Relaxed surfaces of PbCaCl6 (P312)

Miller indices refer to the conventional cell with roughly a = 6.7 Å, c = 6.0 Å. A slab's termination, or an adsorbate's site, needn't be the most stable one. Unless it was free, the lattice is the bulk crystal's, which may come from another functional.

A (0001) slab (3 Ca, 18 Cl and 3 Pb atoms), relaxed in r2SCAN+rVV10:
24
Lattice="6.7129 0 0 -3.3564 5.8135 0 0 0 30.0262" pbc="T T F"
Cl -1.007 1.812 7.486
Cl 2.291 4.035 7.486
Cl -1.284 5.78 7.486
Pb 0 0 8.968
Ca 0 3.876 8.96
Cl 1.026 1.818 10.434
Cl -2.295 4.016 10.434
Cl 1.269 5.793 10.434
Cl -1.027 1.816 13.545
Cl 2.298 4.017 13.545
Cl -1.271 5.795 13.545
Pb 0 0 15.013
Ca 0 3.876 15.013
Cl 1.027 1.816 16.481
Cl -2.298 4.017 16.481
Cl 1.271 5.795 16.481
Cl -1.026 1.818 19.592
Cl 2.295 4.016 19.592
Cl -1.269 5.793 19.592
Pb 0 0 21.058
Ca 0 3.876 21.067
Cl 1.007 1.812 22.54
Cl -2.291 4.035 22.54
Cl 1.284 5.78 22.54

A (0001) slab (4 Ca, 24 Cl and 4 Pb atoms), relaxed in r2SCAN+rVV10 with the first 10 atoms held:
32
Lattice="6.7129 0 0 -3.3564 5.8135 0 0 0 36.0611" pbc="T T F"
Pb 0 0 15.013
Ca 0 3.876 15.013
Cl 1.027 1.816 16.481
Cl -2.297 4.016 16.481
Cl 1.271 5.795 16.481
Cl -1.027 1.816 19.58
Cl 2.297 4.016 19.58
Cl -1.271 5.795 19.58
Pb 0 0 21.048
Ca 0 3.876 21.048
Cl -1.007 1.812 7.486
Cl 2.291 4.035 7.486
Cl -1.284 5.78 7.486
Pb 0 0 8.968
Ca 0 3.876 8.96
Cl 1.026 1.818 10.434
Cl -2.295 4.016 10.434
Cl 1.269 5.793 10.434
Cl -1.027 1.816 13.545
Cl 2.298 4.017 13.545
Cl -1.271 5.795 13.545
Cl 1.027 1.816 22.516
Cl -2.298 4.017 22.516
Cl 1.271 5.795 22.516
Cl -1.026 1.818 25.627
Cl 2.295 4.016 25.627
Cl -1.269 5.793 25.627
Pb 0 0 27.093
Ca 0 3.876 27.101
Cl 1.007 1.812 28.575
Cl -2.291 4.035 28.575
Cl 1.284 5.78 28.575
